Relaxed structures from a DFT study of interstitial O near the interface of Al2O3 on GaN(0001)

They can include metastable forms and reference structures, such as a clean host or a free molecule. Learned potentials proposed many of the starting structures, and made any amorphous part.

A periodic cell (Al52Ga75H4N75O80), relaxed in r2SCAN:
286
Lattice="11.4785 0 0 -0.4415 11.47 0 -0.3313 -0.3754 23.6772" pbc="T T T"
N 7.859 5.494 0.04
N 0.795 10.081 0.027
N 8.741 2.452 0.106
N 2.528 4.007 0.069
N 10.95 4.784 0.12
N 6.537 0.17 0.225
N 0.336 1.686 0.184
N 4.746 6.263 0.164
N 6.96 8.552 0.151
N 3.9 9.359 0.186
N 1.682 7.06 0.252
N 10.04 7.831 0.301
N 9.154 10.884 0.288
Ga 5.156 1.481 0.667
Ga 2.158 2.196 0.692
Ga 7.355 3.734 0.672
Ga 4.311 4.468 0.748
Ga 2.542 10.625 0.739
Ga 8.298 0.73 0.847
Ga 10.475 3.008 0.765
Ga 1.222 5.24 0.795
Ga 9.574 6 0.805
Ga 6.552 6.747 0.772
Ga 3.478 7.568 0.819
Ga 0.34 8.354 0.834
Ga 5.665 9.826 0.821
Ga 10.969 11.335 0.791
Ga 8.68 9.081 0.891
N 5.182 1.446 2.656
N 2.111 2.208 2.663
N 10.501 2.976 2.715
N 7.393 3.732 2.67
N 4.305 4.494 2.708
N 1.226 5.267 2.738
N 6.526 6.789 2.729
N 2.538 10.626 2.702
N 10.954 11.379 2.733
N 8.284 0.697 2.772
N 9.61 6.017 2.754
N 3.434 7.564 2.754
N 0.352 8.333 2.768
N 8.719 9.093 2.81
N 5.644 9.858 2.756
Ga 3.428 0.942 3.335
Ga 5.636 3.22 3.329
Ga 6.503 0.189 3.36
Ga 0.353 1.704 3.352
Ga 8.725 2.49 3.364
Ga 2.547 3.981 3.357
Ga 10.942 4.753 3.384
Ga 7.837 5.502 3.358
Ga 4.759 6.275 3.359
Ga 1.67 7.046 3.394
Ga 10.057 7.805 3.39
Ga 6.95 8.571 3.402
Ga 3.865 9.36 3.366
Ga 0.794 10.116 3.398
Ga 9.178 10.89 3.388
N 6.513 0.187 5.308
N 3.419 0.945 5.293
N 0.346 1.705 5.31
N 8.738 2.48 5.319
N 5.637 3.233 5.289
N 2.537 3.992 5.315
N 10.943 4.757 5.336
N 7.845 5.524 5.309
N 4.754 6.295 5.312
N 1.661 7.047 5.342
N 10.06 7.813 5.34
N 6.959 8.592 5.341
N 3.861 9.36 5.316
N 0.781 10.112 5.342
N 9.182 10.89 5.333
Ga 8.285 0.691 5.947
Ga 5.181 1.455 5.939
Ga 7.402 3.745 5.946
Ga 4.309 4.506 5.932
Ga 11.387 -0.072 5.977
Ga 2.103 2.213 5.971
Ga 10.506 2.975 5.976
Ga 1.223 5.266 5.991
Ga 9.608 6.026 5.963
Ga 6.525 6.8 5.95
Ga 3.428 7.572 5.955
Ga 0.343 8.327 5.987
Ga 8.738 9.102 5.959
Ga 5.627 9.875 5.952
Ga 2.544 10.637 5.964
N -0.081 -0.072 7.929
N 8.289 0.684 7.895
N 5.171 1.459 7.883
N 2.097 2.22 7.931
N 10.515 2.974 7.937
N 7.407 3.75 7.892
N 4.305 4.522 7.878
N 9.604 6.024 7.913
N 6.535 6.822 7.894
N 3.422 7.581 7.906
N 0.344 8.325 7.945
N 8.752 9.11 7.904
N 5.621 9.888 7.897
N 2.535 10.642 7.91
N 1.216 5.269 7.962
Ga 6.51 0.21 8.533
Ga 8.732 2.465 8.527
Ga 5.63 3.241 8.495
Ga 4.765 6.31 8.502
Ga 6.97 8.627 8.505
Ga 3.855 9.372 8.543
Ga 3.419 0.945 8.573
Ga 0.348 1.693 8.614
Ga 2.564 3.994 8.568
Ga 10.912 4.766 8.596
Ga 7.836 5.535 8.555
Ga 1.676 7.058 8.583
Ga 10.043 7.802 8.552
Ga 0.787 10.115 8.583
Ga 9.189 10.898 8.557
N 5.631 3.253 10.42
N 4.777 6.333 10.428
N 6.981 8.681 10.436
N 6.494 0.253 10.472
N 3.397 0.944 10.524
N 8.734 2.468 10.46
N 2.595 3.999 10.539
N 7.807 5.54 10.517
N 10.03 7.777 10.498
N 3.842 9.387 10.487
N 0.794 10.081 10.543
N 9.215 10.914 10.502
N 0.348 1.677 10.603
N 10.889 4.769 10.581
N 1.685 7.048 10.576
Ga 7.387 3.726 11.047
Ga 5.628 9.937 11.047
Ga 5.157 1.511 11.137
Ga 10.462 2.946 11.127
Ga 4.39 4.558 11.066
Ga 1.226 5.246 11.113
Ga 6.517 6.888 11.08
Ga 3.477 7.604 11.124
Ga 0.311 8.298 11.11
Ga 8.759 9.144 11.074
Ga 8.275 0.687 11.161
Ga 2.124 2.224 11.212
Ga 2.534 10.637 11.206
Ga -0.077 -0.137 11.266
Ga 9.533 6.038 11.255
H 8.308 0.623 12.694
O 6.659 7.431 12.838
O 4.862 1.815 12.936
O 7.318 3.323 12.861
O 4.871 4.711 12.91
O 1.145 4.931 12.929
O 4.018 7.505 12.881
O 9.074 9.069 12.918
O 5.376 10.043 12.868
O -0.029 8.117 12.996
O 1.825 2.347 13.075
O 10.362 2.925 13.063
O 9.036 6.149 13.101
O -0.271 10.902 13.09
O 2.566 10.872 13.086
O 1.249 7.692 13.579
Al 5.625 3.215 13.744
Al 8.218 7.727 13.665
Al 0.463 3.487 13.788
Al 5.365 8.439 13.809
Al 8.705 2.864 13.882
Al 4.244 6.063 13.871
Al 4.194 10.95 13.906
Al 10.557 9.428 14.031
Al 1.593 -0.216 14.293
Al 1.07 6.1 14.304
Al 2.821 2.408 14.568
O 8.638 1.31 14.769
O -0.367 5.035 14.779
Al 9.342 5.698 14.845
O 2.775 5.9 14.803
O 7.018 8.671 14.865
O 4.182 3.466 15.013
O 4.285 9.454 14.955
O 5.527 0.475 15.057
O 5.202 6.901 15.056
O 9.615 7.579 15.076
O 3.021 0.754 15.244
O 0.401 0.865 15.199
O 6.672 2.956 15.237
O 8.928 4.005 15.167
O 0.671 9.761 15.219
O 9.454 10.293 15.263
Al 10.143 0.56 15.4
O 1.366 3.173 15.384
Al 7.017 1.175 15.63
O 7.587 5.949 15.755
Al 7.968 9.686 15.973
Al 6.567 7.354 16.142
Al 7.463 4.215 16.304
O 0.887 6.398 16.344
Al 4.482 0.844 16.521
Al 2.615 6.464 16.46
Al -0.121 4.996 16.57
Al 4.098 9.173 16.64
O 7.247 11.117 16.605
Al 0.629 1.997 16.68
Al 4.355 3.913 16.734
O 2.61 8.204 16.798
Al 1.012 9.138 16.822
O 10.307 1.497 16.873
Al 9.628 7.593 16.933
O 9.862 5.835 17.027
O 8.011 8.308 17.099
O 6.131 1.459 17.244
O 3.787 2.35 17.325
O 5.922 4.493 17.378
O 5.348 8.064 17.351
O 10.844 8.784 17.42
O 3.255 5.176 17.464
O 3.979 10.749 17.468
O 0.062 3.582 17.561
O 8.526 3.845 17.782
Al 7.118 0.383 18.12
O 1.49 1.381 18.143
Al 9.518 2.455 18.086
O 1.567 9.848 18.44
Al 9.078 5.381 18.718
O 8.474 1.184 18.806
Al 3.318 2.318 19.027
O 9.684 7.236 19.068
Al 5.077 7.676 19.065
Al 10.256 9.241 19.09
Al 1.521 -0.044 19.198
Al 5.894 4.638 19.204
O 1.626 6.631 19.343
O 8.679 10.105 19.338
O 5.895 10.783 19.273
O -0.638 10.977 19.264
Al 0.31 3.458 19.42
O 2.14 3.664 19.401
Al 2.923 5.315 19.37
O 4.648 6.014 19.431
O 3.737 8.795 19.41
Al 4.081 10.636 19.366
O 10.562 2.18 19.522
O 10.692 4.948 19.522
O 3.394 0.588 19.611
Al 1.931 8.439 19.62
Al 9.867 0.466 19.679
O 4.821 3.268 19.688
O 7.535 5.209 19.711
Al -0.216 6.668 19.859
O 6.502 8.086 19.939
Al 7.115 9.678 19.869
O 0.12 8.504 20.083
O 1.571 -0.303 21.122
O 6.733 2.069 21.345
O 0.528 3.603 21.332
O 3.02 5.166 21.297
O 3.966 10.602 21.325
O 9.332 0.612 21.414
O 3.401 2.281 21.538
O 5.8 4.769 21.538
O 2.04 8.614 21.452
Al 5.248 2.932 21.568
O 8.954 3.849 21.584
O 10.802 6.328 21.596
O 7.245 9.751 21.637
Al 3.157 0.445 21.668
Al 7.597 5.126 21.657
O 8.019 6.913 21.734
O 4.831 7.64 21.742
O 10.023 9.252 21.744
Al 0.472 9.569 21.755
Al 8.351 2.12 21.896
Al 2.234 3.646 21.853
Al 10.6 4.517 21.911
Al 6.631 8.064 21.893
Al 4.472 5.897 21.98
Al 3.655 8.987 22.012
Al 9.622 7.524 22.155
Al 8.766 10.467 22.151
H -0.019 1.293 22.839
H 6.242 -0.234 22.881
H 1.347 6.714 22.909
N 3.088 0.508 23.641
N 5.259 2.862 23.645

A periodic cell (Al52Ga75H4N75O80), relaxed in r2SCAN:
286
Lattice="11.4785 0 0 -0.4415 11.47 0 -0.3313 -0.3754 23.6772" pbc="T T T"
N 7.857 5.494 0.041
N 0.793 10.08 0.028
N 8.739 2.452 0.107
N 2.526 4.006 0.069
N 10.948 4.784 0.121
N 6.535 0.169 0.226
N 0.334 1.685 0.184
N 4.744 6.263 0.165
N 6.959 8.551 0.151
N 3.898 9.359 0.187
N 1.68 7.06 0.253
N 10.038 7.83 0.302
N 9.152 10.884 0.289
Ga 5.154 1.48 0.668
Ga 2.156 2.196 0.693
Ga 7.353 3.734 0.673
Ga 4.309 4.467 0.749
Ga 2.54 10.624 0.739
Ga 8.296 0.729 0.848
Ga 10.473 3.007 0.765
Ga 1.22 5.24 0.795
Ga 9.572 6 0.806
Ga 6.55 6.747 0.772
Ga 3.476 7.568 0.82
Ga 0.338 8.354 0.834
Ga 5.663 9.826 0.822
Ga 10.967 11.334 0.792
Ga 8.678 9.08 0.891
N 5.18 1.446 2.656
N 2.109 2.208 2.663
N 10.499 2.976 2.716
N 7.391 3.732 2.671
N 4.303 4.493 2.709
N 1.224 5.266 2.738
N 6.524 6.789 2.73
N 2.536 10.626 2.703
N 10.953 11.378 2.733
N 8.282 0.696 2.772
N 9.608 6.017 2.754
N 3.432 7.564 2.755
N 0.35 8.333 2.768
N 8.717 9.093 2.81
N 5.643 9.858 2.756
Ga 3.426 0.941 3.336
Ga 5.635 3.219 3.33
Ga 6.502 0.188 3.361
Ga 0.351 1.703 3.353
Ga 8.723 2.489 3.365
Ga 2.545 3.981 3.357
Ga 10.94 4.752 3.384
Ga 7.835 5.502 3.359
Ga 4.757 6.275 3.36
Ga 1.668 7.046 3.395
Ga 10.055 7.805 3.391
Ga 6.948 8.57 3.402
Ga 3.863 9.359 3.367
Ga 0.792 10.115 3.399
Ga 9.176 10.889 3.389
N 6.511 0.187 5.309
N 3.417 0.944 5.294
N 0.344 1.705 5.31
N 8.736 2.48 5.319
N 5.635 3.232 5.29
N 2.535 3.992 5.315
N 10.941 4.756 5.336
N 7.843 5.523 5.31
N 4.752 6.295 5.313
N 1.659 7.047 5.343
N 10.058 7.812 5.341
N 6.957 8.592 5.342
N 3.859 9.359 5.317
N 0.779 10.112 5.342
N 9.18 10.89 5.333
Ga 8.283 0.69 5.948
Ga 5.18 1.454 5.94
Ga 7.4 3.744 5.946
Ga 4.307 4.506 5.933
Ga 11.385 -0.072 5.978
Ga 2.101 2.212 5.971
Ga 10.505 2.974 5.977
Ga 1.221 5.265 5.992
Ga 9.606 6.025 5.964
Ga 6.523 6.799 5.951
Ga 3.426 7.572 5.956
Ga 0.341 8.326 5.988
Ga 8.736 9.101 5.96
Ga 5.625 9.874 5.953
Ga 2.542 10.637 5.965
N -0.083 -0.072 7.93
N 8.287 0.683 7.896
N 5.169 1.459 7.884
N 2.095 2.219 7.932
N 10.513 2.974 7.938
N 7.405 3.749 7.893
N 4.303 4.521 7.879
N 9.602 6.023 7.914
N 6.533 6.821 7.895
N 3.42 7.581 7.907
N 0.342 8.324 7.946
N 8.75 9.109 7.905
N 5.619 9.887 7.898
N 2.533 10.641 7.911
N 1.214 5.269 7.962
Ga 6.508 0.209 8.534
Ga 8.73 2.465 8.528
Ga 5.628 3.24 8.496
Ga 4.763 6.309 8.503
Ga 6.968 8.626 8.507
Ga 3.853 9.371 8.544
Ga 3.417 0.945 8.574
Ga 0.346 1.692 8.615
Ga 2.562 3.994 8.569
Ga 10.91 4.765 8.597
Ga 7.834 5.534 8.556
Ga 1.674 7.057 8.584
Ga 10.041 7.801 8.553
Ga 0.785 10.114 8.584
Ga 9.187 10.897 8.559
N 5.63 3.252 10.42
N 4.776 6.332 10.429
N 6.979 8.681 10.437
N 6.492 0.252 10.474
N 3.394 0.943 10.525
N 8.732 2.467 10.461
N 2.593 3.999 10.54
N 7.805 5.54 10.517
N 10.028 7.776 10.499
N 3.84 9.387 10.488
N 0.792 10.081 10.544
N 9.213 10.914 10.503
N 0.346 1.677 10.604
N 10.887 4.768 10.581
N 1.683 7.047 10.577
Ga 7.385 3.725 11.048
Ga 5.626 9.936 11.049
Ga 5.155 1.511 11.138
Ga 10.46 2.946 11.129
Ga 4.389 4.558 11.067
Ga 1.225 5.245 11.114
Ga 6.515 6.888 11.082
Ga 3.476 7.603 11.125
Ga 0.309 8.297 11.111
Ga 8.757 9.144 11.075
Ga 8.273 0.686 11.162
Ga 2.122 2.223 11.212
Ga 2.532 10.636 11.207
Ga -0.079 -0.137 11.267
Ga 9.531 6.038 11.256
H 8.307 0.623 12.695
O 6.658 7.43 12.839
O 4.858 1.82 12.936
O 7.317 3.323 12.862
O 4.87 4.712 12.911
O 1.144 4.93 12.93
O 4.017 7.504 12.882
O 9.072 9.069 12.919
O 5.374 10.041 12.869
O -0.031 8.115 12.998
O 1.822 2.346 13.075
O 10.361 2.924 13.064
O 9.035 6.149 13.102
O -0.272 10.901 13.091
O 2.564 10.87 13.087
O 1.249 7.692 13.579
Al 5.624 3.217 13.745
Al 8.217 7.726 13.667
Al 0.462 3.487 13.789
Al 5.364 8.437 13.81
Al 8.704 2.864 13.884
Al 4.241 6.062 13.872
Al 4.192 10.946 13.908
Al 10.556 9.427 14.032
Al 1.591 -0.216 14.294
Al 1.068 6.1 14.304
Al 2.821 2.408 14.566
O 8.637 1.309 14.77
O -0.368 5.034 14.78
Al 9.341 5.697 14.847
O 2.772 5.9 14.804
O 7.016 8.67 14.866
O 4.18 3.467 15.013
O 4.284 9.452 14.957
O 5.525 0.474 15.056
O 5.201 6.9 15.057
O 9.614 7.578 15.078
O 3.02 0.754 15.244
O 0.4 0.864 15.2
O 6.67 2.955 15.238
O 8.927 4.004 15.169
O 0.67 9.76 15.219
O 9.453 10.293 15.264
Al 10.142 0.559 15.401
O 1.366 3.172 15.384
Al 7.015 1.174 15.63
O 7.586 5.948 15.757
Al 7.966 9.685 15.974
Al 6.565 7.353 16.143
Al 7.461 4.214 16.305
O 0.885 6.399 16.345
Al 4.48 0.844 16.521
Al 2.613 6.464 16.461
Al -0.122 4.996 16.571
Al 4.097 9.172 16.642
O 7.245 11.116 16.605
Al 0.628 1.997 16.681
Al 4.353 3.913 16.734
O 2.609 8.204 16.799
Al 1.01 9.137 16.822
O 10.306 1.498 16.873
Al 9.627 7.592 16.935
O 9.861 5.834 17.027
O 8.01 8.308 17.1
O 6.129 1.458 17.244
O 3.786 2.35 17.325
O 5.92 4.492 17.378
O 5.346 8.063 17.352
O 10.843 8.784 17.421
O 3.253 5.176 17.465
O 3.978 10.749 17.468
O 0.062 3.582 17.561
O 8.524 3.844 17.783
Al 7.116 0.382 18.12
O 1.489 1.381 18.144
Al 9.516 2.454 18.086
O 1.566 9.848 18.441
Al 9.077 5.38 18.719
O 8.472 1.183 18.806
Al 3.316 2.317 19.026
O 9.682 7.234 19.068
Al 5.075 7.675 19.066
Al 10.255 9.241 19.09
Al 1.519 -0.044 19.198
Al 5.892 4.638 19.204
O 1.624 6.631 19.343
O 8.677 10.104 19.34
O 5.893 10.783 19.274
O -0.64 10.977 19.265
Al 0.308 3.458 19.42
O 2.138 3.664 19.403
Al 2.921 5.314 19.371
O 4.647 6.013 19.432
O 3.735 8.794 19.411
Al 4.079 10.635 19.366
O 10.559 2.18 19.522
O 10.69 4.947 19.523
O 3.392 0.588 19.612
Al 1.929 8.438 19.621
Al 9.866 0.465 19.68
O 4.819 3.268 19.689
O 7.533 5.208 19.712
Al -0.218 6.667 19.859
O 6.5 8.085 19.94
Al 7.113 9.678 19.869
O 0.118 8.503 20.083
O 1.569 -0.303 21.123
O 6.731 2.068 21.347
O 0.526 3.603 21.333
O 3.019 5.166 21.297
O 3.964 10.601 21.326
O 9.33 0.611 21.415
O 3.4 2.281 21.539
O 5.798 4.768 21.539
O 2.038 8.613 21.453
Al 5.246 2.932 21.568
O 8.952 3.849 21.585
O 10.8 6.327 21.597
O 7.242 9.751 21.638
Al 3.155 0.445 21.669
Al 7.595 5.126 21.658
O 8.017 6.913 21.734
O 4.829 7.64 21.743
O 10.021 9.252 21.745
Al 0.47 9.568 21.755
Al 8.349 2.119 21.897
Al 2.232 3.646 21.854
Al 10.598 4.516 21.911
Al 6.629 8.063 21.893
Al 4.47 5.896 21.98
Al 3.653 8.986 22.012
Al 9.62 7.523 22.156
Al 8.764 10.466 22.151
H -0.021 1.292 22.84
H 6.241 -0.235 22.882
H 1.345 6.713 22.91
N 3.086 0.508 23.642
N 5.257 2.862 23.646

A periodic cell (Al52Ga75H4N75O80, charge -1, net moment 1 μB), relaxed in r2SCAN:
286
Lattice="11.4785 0 0 -0.4415 11.47 0 -0.3313 -0.3754 23.6772" pbc="T T T"
N 7.871 5.499 0.039
N 0.797 10.092 0.03
N 8.749 2.459 0.109
N 2.534 4.007 0.079
N 10.961 4.788 0.113
N 6.969 8.555 0.146
N 6.546 0.176 0.224
N 0.342 1.69 0.182
N 4.755 6.267 0.163
N 1.691 7.064 0.243
N 3.911 9.369 0.183
N 10.052 7.833 0.288
N 9.158 10.888 0.28
Ga 5.166 1.486 0.671
Ga 2.164 2.196 0.698
Ga 7.365 3.739 0.676
Ga 2.55 10.631 0.737
Ga 8.307 0.735 0.849
Ga 10.483 3.013 0.764
Ga 4.319 4.473 0.751
Ga 1.229 5.245 0.796
Ga 9.586 6.004 0.8
Ga 6.563 6.751 0.77
Ga 3.489 7.575 0.811
Ga 0.349 8.359 0.827
Ga 5.677 9.831 0.82
Ga 10.97 11.34 0.792
Ga 8.69 9.083 0.883
N 5.194 1.447 2.655
N 2.119 2.204 2.663
N 10.51 2.974 2.713
N 7.404 3.732 2.672
N 4.316 4.491 2.707
N 1.234 5.263 2.735
N 9.62 6.016 2.746
N 6.54 6.788 2.725
N 3.446 7.564 2.744
N 2.549 10.626 2.698
N 10.96 11.378 2.732
N 8.297 0.695 2.772
N 0.362 8.332 2.758
N 8.732 9.092 2.801
N 5.66 9.858 2.753
Ga 3.441 0.941 3.337
Ga 5.648 3.218 3.337
Ga 6.516 0.19 3.364
Ga 0.362 1.701 3.356
Ga 8.736 2.488 3.371
Ga 2.558 3.976 3.357
Ga 10.948 4.751 3.385
Ga 7.849 5.502 3.364
Ga 4.772 6.274 3.355
Ga 1.682 7.044 3.386
Ga 10.067 7.803 3.386
Ga 6.966 8.568 3.403
Ga 3.879 9.359 3.361
Ga 0.804 10.115 3.394
Ga 9.187 10.885 3.396
N 6.528 0.188 5.307
N 3.436 0.94 5.288
N 0.358 1.695 5.309
N 8.749 2.472 5.322
N 5.652 3.226 5.293
N 2.552 3.977 5.309
N 10.945 4.747 5.332
N 7.857 5.518 5.312
N 4.769 6.288 5.3
N 1.673 7.035 5.324
N 10.07 7.805 5.328
N 6.981 8.583 5.339
N 3.881 9.356 5.303
N 0.794 10.106 5.331
N 9.193 10.88 5.339
Ga 4.322 4.503 5.935
Ga 3.442 7.566 5.941
Ga 5.651 9.87 5.947
Ga -0.078 -0.082 5.985
Ga 8.298 0.682 5.962
Ga 5.194 1.449 5.955
Ga 2.116 2.197 5.979
Ga 10.518 2.962 5.983
Ga 7.415 3.74 5.958
Ga 1.232 5.25 5.977
Ga 9.619 6.026 5.975
Ga 6.535 6.794 5.958
Ga 0.354 8.316 5.974
Ga 8.759 9.088 5.979
Ga 2.561 10.631 5.957
N -0.065 -0.09 7.933
N 8.307 0.672 7.908
N 5.182 1.453 7.897
N 2.11 2.188 7.935
N 10.526 2.946 7.94
N 7.422 3.744 7.902
N 4.317 4.518 7.874
N 1.219 5.232 7.928
N 9.616 6.028 7.922
N 6.541 6.814 7.897
N 3.431 7.575 7.871
N 0.359 8.306 7.911
N 8.786 9.086 7.924
N 5.664 9.885 7.877
N 2.556 10.631 7.888
Ga 8.742 2.454 8.545
Ga 5.639 3.241 8.511
Ga 4.759 6.316 8.518
Ga 1.682 7.032 8.547
Ga 6.994 8.616 8.517
Ga 3.89 9.365 8.513
Ga 6.525 0.203 8.55
Ga 3.431 0.916 8.607
Ga 0.363 1.667 8.638
Ga 2.577 3.968 8.551
Ga 10.91 4.746 8.58
Ga 7.847 5.537 8.569
Ga 10.097 7.793 8.612
Ga 0.818 10.079 8.563
Ga 9.208 10.878 8.578
N 5.634 3.272 10.432
N 4.742 6.362 10.432
N 7.017 8.665 10.445
N 3.924 9.412 10.408
N 6.512 0.26 10.493
N 8.737 2.46 10.479
N 2.605 3.95 10.512
N 7.812 5.55 10.526
N 1.667 6.949 10.468
N 0.779 10.078 10.489
N 9.222 10.893 10.522
N 3.411 0.91 10.557
N 0.354 1.647 10.638
N 10.861 4.734 10.551
N 10.109 7.766 10.568
Ga 1.219 5.19 10.989
Ga 5.656 9.925 11.03
Ga 10.471 2.93 11.139
Ga 7.393 3.735 11.057
Ga 4.372 4.588 11.066
Ga 6.482 6.883 11.076
Ga 3.375 7.692 11.145
Ga 8.797 9.108 11.097
Ga 8.289 0.676 11.173
Ga 5.159 1.524 11.161
Ga 2.145 2.195 11.239
Ga 9.541 6.036 11.285
Ga 0.423 8.231 11.32
Ga 2.556 10.564 11.29
Ga -0.505 11.278 11.29
O 2.026 8.895 12.156
H 8.339 0.636 12.708
O 1.074 5.033 12.831
O 6.602 7.387 12.844
O 4.89 1.917 12.941
O 7.331 3.397 12.887
O 4.771 4.756 12.92
O 3.968 7.446 12.9
O 9.048 8.994 12.937
O 5.347 9.985 12.858
O 1.839 2.487 13.085
O 10.381 2.999 13.082
O 9.008 6.119 13.144
O -0.232 10.706 13.079
O 2.609 11.145 13.174
O 0.032 7.764 13.262
Al 5.614 3.313 13.737
Al 8.15 7.678 13.672
Al 0.482 3.602 13.79
Al 5.304 8.363 13.801
Al 8.726 2.901 13.887
Al 4.03 6.031 13.942
Al 4.218 10.904 13.911
Al 0.8 6.362 13.955
Al 10.567 9.211 14.052
Al 1.135 11.202 14.305
Al 2.786 2.455 14.607
O 8.617 1.335 14.766
O -0.328 5.219 14.83
O 2.408 6.197 14.759
Al 9.31 5.727 14.917
O 6.947 8.61 14.876
O 4.09 3.635 15.019
O 4.248 9.419 14.952
O 5.475 0.482 15.051
O 0.364 0.837 15.122
O 5.07 6.823 15.104
O 9.568 7.608 15.134
O 6.615 2.985 15.249
O 8.961 4.001 15.205
O 0.72 9.694 15.243
O 9.435 10.239 15.228
Al 10.109 0.5 15.365
O 2.938 0.865 15.403
O 1.294 3.206 15.401
Al 6.981 1.181 15.604
O 7.516 5.924 15.693
Al 7.949 9.63 15.954
Al 6.487 7.307 16.142
Al 7.452 4.209 16.314
Al 4.443 0.867 16.534
Al 2.408 6.491 16.506
Al 0.605 1.949 16.632
Al -0.172 5.014 16.619
Al 4.054 9.163 16.641
O 7.229 11.088 16.557
Al 4.35 3.989 16.746
O 2.559 8.224 16.842
O 10.311 1.386 16.867
O 0.751 6.418 16.936
Al 0.977 9.155 16.888
O 9.73 5.81 16.989
Al 9.601 7.596 17.024
O 7.955 8.278 17.119
O 6.126 1.441 17.231
O 3.825 2.417 17.347
O 5.924 4.532 17.404
O 3.243 5.245 17.436
O 5.308 8.067 17.356
O 10.778 8.877 17.434
O -0.084 3.515 17.534
O 3.958 10.749 17.465
O 8.494 3.802 17.797
Al 9.575 2.453 18.034
Al 7.138 0.367 18.081
O 1.467 1.395 18.129
O 1.554 9.874 18.486
Al 9.066 5.345 18.706
O 8.485 1.183 18.767
Al 3.342 2.353 19.034
O 9.698 7.223 19.022
Al 5.061 7.683 19.065
Al 10.262 9.287 19.114
Al 1.516 -0.007 19.214
Al 5.901 4.651 19.223
O 5.897 10.79 19.253
O -0.639 11.005 19.321
Al 0.308 3.444 19.395
O 2.133 3.688 19.356
Al 2.92 5.336 19.371
O 4.648 6.018 19.449
O 3.737 8.814 19.439
O 8.675 10.113 19.354
Al 4.08 10.655 19.352
O 10.551 2.182 19.534
O 10.706 4.946 19.487
O 1.673 6.653 19.475
O 3.393 0.615 19.604
Al 9.851 0.488 19.679
O 4.832 3.282 19.714
O 7.544 5.213 19.722
Al 1.934 8.456 19.653
Al -0.192 6.663 19.817
O 6.492 8.088 19.939
Al 7.105 9.681 19.858
O 0.113 8.506 20.084
O 1.574 -0.268 21.142
O 0.541 3.606 21.321
O 3.041 5.141 21.309
O 3.976 10.629 21.324
O 9.317 0.621 21.416
O 6.737 2.081 21.357
O 3.401 2.291 21.541
O 5.815 4.782 21.546
O 2.035 8.662 21.475
Al 5.254 2.947 21.577
O 8.964 3.856 21.585
O 10.796 6.324 21.565
O 7.235 9.757 21.631
Al 3.164 0.461 21.674
Al 7.611 5.135 21.66
O 8.026 6.925 21.729
O 4.829 7.649 21.749
O 10.023 9.263 21.741
Al 0.47 9.598 21.761
Al 8.356 2.13 21.897
Al 2.236 3.648 21.871
Al 10.613 4.52 21.901
Al 6.632 8.068 21.887
Al 4.479 5.902 21.977
Al 3.664 9.01 22.005
Al 9.635 7.527 22.141
Al 8.758 10.473 22.141
H -0.009 1.295 22.838
H 6.251 -0.226 22.88
H 1.354 6.714 22.9
N 3.099 0.516 23.645
N 5.266 2.869 23.648
